Relaxed point defects in ZrW3N6 (P63/mcm)

Each is one defect in a periodic cell, named by the atoms that it adds and removes. Nearby atoms may have rearranged, and its site needn't be the most stable one. Unless it was free, the lattice is the bulk crystal's, which may come from another functional.

One N vacancy (N47W24Zr8), relaxed in r2SCAN:
79
Lattice="-10.0762 0 0 5.0381 -8.7262 0 0 0 10.8262" pbc="T T T"
N -5.738 -7.347 1.498
N -0.8 -7.338 1.496
N -3.32 -5.772 1.467
N 1.743 -5.784 1.471
N -0.875 -4.382 1.474
N -5.913 -4.344 1.474
N -8.358 -2.954 1.467
N -3.295 -2.942 1.471
N -5.838 -1.388 1.496
N -0.7 -1.379 1.498
N -3.347 0 1.465
W 0.93 -7.225 2.708
W -4.158 -7.073 2.736
W -1.632 -5.883 2.702
W -6.67 -5.839 2.71
W 0.793 -4.404 2.697
W -4.245 -4.322 2.697
W -1.632 -2.887 2.71
W -6.67 -2.844 2.702
W 0.88 -1.653 2.736
W -4.108 -1.502 2.708
W -1.693 0 2.713
W -6.632 0 2.773
N -8.496 0 3.449
N -0.749 -7.335 3.945
N 1.741 -5.778 3.935
N -0.881 -4.392 3.931
N -5.919 -4.335 3.931
N -3.297 -2.948 3.935
N -5.787 -1.391 3.945
N -3.341 0 3.943
N -5.824 -7.296 3.964
N -3.346 -5.752 3.96
N 1.692 -2.975 3.96
N -0.786 -1.43 3.964
Zr -7.538 -4.379 5.432
Zr -2.5 -4.347 5.432
Zr -4.955 0 5.459
Zr -0.144 0 5.483
N -4.237 -7.327 6.883
N 0.818 -7.305 6.888
N -6.743 -5.766 6.892
N -1.71 -5.766 6.896
N -4.133 -4.365 6.896
N 0.905 -4.362 6.896
N -6.748 -2.96 6.896
N -1.705 -2.96 6.892
N -4.22 -1.421 6.888
N 0.801 -1.399 6.883
N -6.662 0 6.881
N -1.651 0 6.876
W -5.918 -7.191 8.099
W -0.881 -7.217 8.119
W -3.396 -5.88 8.119
W 1.64 -5.879 8.123
W -5.803 -4.36 8.122
W -0.765 -4.366 8.122
W -3.398 -2.847 8.123
W 1.642 -2.846 8.119
W -5.919 -1.509 8.119
W -0.88 -1.535 8.099
W -8.318 0 8.115
W -3.328 0 8.111
N -4.252 -7.33 9.349
N 0.81 -7.318 9.347
N -6.743 -5.77 9.344
N -1.711 -5.77 9.344
N -4.134 -4.367 9.347
N 0.904 -4.359 9.347
N -6.749 -2.956 9.344
N -1.705 -2.956 9.344
N -4.228 -1.408 9.347
N 0.786 -1.396 9.349
N -1.677 0 9.317
N -6.672 0 9.356
Zr -0.211 0 10.67
Zr -7.534 -4.37 10.81
Zr -2.496 -4.356 10.81
Zr -5.003 0 10.811
